Relaxed structures: P63/m AcCl3(11-20) on P42/mnm SnO2(100)

1 cell of AcCl3(11-20) on 4 of SnO2(100), with [0001] along [010]; the film is strained by +4.4% and −2.7% in the plane and −2.1% along its normal. The learned potential PET-MAD placed the film on the substrate, for up to three pairs of terminations. DFT then relaxed up to 6 Å on each side of the interface, with the rest of the substrate held and the rest of the film rigid, and the same atoms of each slab alone.

The interface (10 Ac, 30 Cl, 64 O and 32 Sn atoms), relaxed in r2SCAN+rVV10:
136
Lattice="0 4.7519 0 -12.8193 0 0 0 0 51.2" pbc="T T F"
O -9.615 1.725 6.728
O -6.411 1.725 6.728
O -3.206 1.725 6.728
O -0.001 1.725 6.728
Sn -11.218 2.321 7.763
Sn -8.013 2.321 7.763
Sn -4.808 2.321 7.763
Sn -1.603 2.321 7.763
O -9.614 3.425 8.622
O -6.41 3.425 8.622
O -3.205 3.425 8.622
O 0 3.425 8.622
O -11.218 0.973 9.28
O -8.013 0.973 9.28
O -4.809 0.973 9.28
O -1.604 0.973 9.28
Sn -9.616 0.005 10.164
Sn -6.411 0.005 10.164
Sn -3.206 0.005 10.164
Sn -0.001 0.005 10.164
O -11.218 3.822 11.072
O -8.013 3.822 11.072
O -4.809 3.822 11.072
O -1.604 3.822 11.072
O -9.614 1.451 11.623
O -6.41 1.451 11.623
O -3.205 1.451 11.623
O 0 1.451 11.623
Sn -11.217 2.376 12.536
Sn -8.012 2.376 12.536
Sn -4.807 2.376 12.536
Sn -1.602 2.376 12.536
O -9.614 3.3 13.46
O -6.41 3.3 13.46
O -3.205 3.3 13.46
O 0 3.3 13.46
O -11.217 0.923 13.989
O -8.012 0.923 13.989
O -4.807 0.923 13.989
O -1.602 0.923 13.989
Sn -9.614 0 14.912
Sn -6.41 0 14.912
Sn -3.205 0 14.912
Sn 0 0 14.912
O -11.217 3.828 15.836
O -8.012 3.828 15.836
O -4.807 3.828 15.836
O -1.602 3.828 15.836
O -9.614 1.452 16.365
O -6.41 1.452 16.365
O -3.205 1.452 16.365
O 0 1.452 16.365
Sn -11.217 2.376 17.288
Sn -8.012 2.376 17.288
Sn -4.807 2.376 17.288
Sn -1.602 2.376 17.288
O -9.614 3.3 18.212
O -6.41 3.3 18.212
O -3.205 3.3 18.212
O 0 3.3 18.212
O -11.217 0.923 18.741
O -8.012 0.923 18.741
O -4.807 0.923 18.741
O -1.602 0.923 18.741
Sn -9.614 0 19.664
Sn -6.41 0 19.664
Sn -3.205 0 19.664
Sn 0 0 19.664
O -11.224 3.816 20.555
O -8.002 3.817 20.562
O -4.801 3.822 20.581
O -1.611 3.821 20.574
O -9.608 1.441 21.101
O -6.393 1.429 21.148
O -0.017 1.425 21.143
O -3.211 1.439 21.155
Sn -11.216 2.375 22.005
Sn -8.005 2.376 22.023
Sn -1.613 2.39 22.043
Sn -4.806 2.391 22.061
O -9.614 3.36 22.826
O -6.401 3.357 22.923
O -0.008 3.352 22.886
O -3.206 3.352 22.969
O -11.173 1.032 23.526
O -8.048 1.031 23.552
O -4.807 1.03 23.618
O -1.61 1.032 23.591
Sn -12.775 0.004 24.358
Sn -9.615 4.616 24.393
Sn -6.456 4.749 24.424
Sn -3.204 4.739 24.465
O -11.224 3.882 25.288
O -8.029 3.882 25.324
O -4.824 3.948 25.429
O -1.562 3.944 25.388
Cl -12.507 1.477 26.503
Cl -6.689 1.447 26.603
Cl -3.145 1.421 26.825
Ac -0.888 3.824 27.758
Ac -5.296 3.788 27.869
Cl -11.108 3.776 28.714
Cl -7.678 3.78 29.565
Cl -2.979 3.76 29.613
Cl -5.184 1.402 29.677
Cl -0.512 1.39 30.227
Cl -10.025 1.404 30.589
Ac -7.354 1.406 31.596
Ac -11.641 3.785 31.601
Cl -5.537 3.773 32.359
Cl -8.913 3.771 32.79
Cl -1.218 3.801 33.362
Cl -11.368 1.384 33.556
Cl -3.675 1.417 34.13
Cl -7.055 1.419 34.563
Ac -0.944 1.406 35.322
Ac -5.231 3.785 35.327
Cl -11.946 3.773 36.085
Cl -2.503 3.771 36.517
Cl -7.627 3.801 37.088
Cl -4.958 1.384 37.282
Cl -10.084 1.417 37.856
Cl -0.646 1.419 38.289
Ac -7.354 1.406 39.048
Ac -11.641 3.785 39.053
Cl -5.516 3.777 39.749
Cl -8.911 3.785 40.238
Cl -1.3 3.783 40.678
Cl -11.331 1.407 40.971
Cl -3.671 1.404 41.415
Cl -7.109 1.409 41.987
Ac -0.945 1.407 42.598
Ac -5.174 3.783 42.691
Cl -12.092 3.785 43.495
Cl -2.51 3.784 43.907
Cl -5.146 1.401 44.569

The strained slab of P63/m AcCl3(11-20) alone (10 Ac and 30 Cl atoms), relaxed in r2SCAN+rVV10:
40
Lattice="0 4.7519 0 -12.8193 0 0 0 0 32" pbc="T T F"
Cl -0.942 3.824 6.641
Cl -3.666 1.448 7.268
Cl -6.914 1.447 7.602
Ac -0.999 1.449 8.475
Ac -5.328 3.823 8.533
Cl -11.93 3.826 9.329
Cl -2.594 3.825 9.685
Cl -7.654 3.822 10.3
Cl -5.014 1.446 10.498
Cl -10.098 1.446 11.097
Cl -0.672 1.452 11.447
Ac -7.393 1.448 12.272
Ac -11.68 3.826 12.277
Cl -5.576 3.815 13.035
Cl -8.952 3.813 13.466
Cl -1.257 3.842 14.038
Cl -11.407 1.426 14.232
Cl -3.714 1.459 14.806
Cl -7.094 1.46 15.239
Ac -0.983 1.448 15.998
Ac -5.27 3.826 16.003
Cl -11.986 3.815 16.761
Cl -2.542 3.813 17.192
Cl -7.667 3.842 17.764
Cl -4.997 1.426 17.959
Cl -10.124 1.459 18.532
Cl -0.685 1.46 18.965
Ac -7.393 1.448 19.724
Ac -11.68 3.826 19.729
Cl -5.556 3.818 20.425
Cl -8.95 3.826 20.914
Cl -1.339 3.825 21.354
Cl -11.37 1.449 21.646
Cl -3.71 1.445 22.091
Cl -7.149 1.451 22.663
Ac -0.985 1.449 23.274
Ac -5.213 3.825 23.367
Cl -12.131 3.826 24.171
Cl -2.549 3.825 24.583
Cl -5.185 1.442 25.245
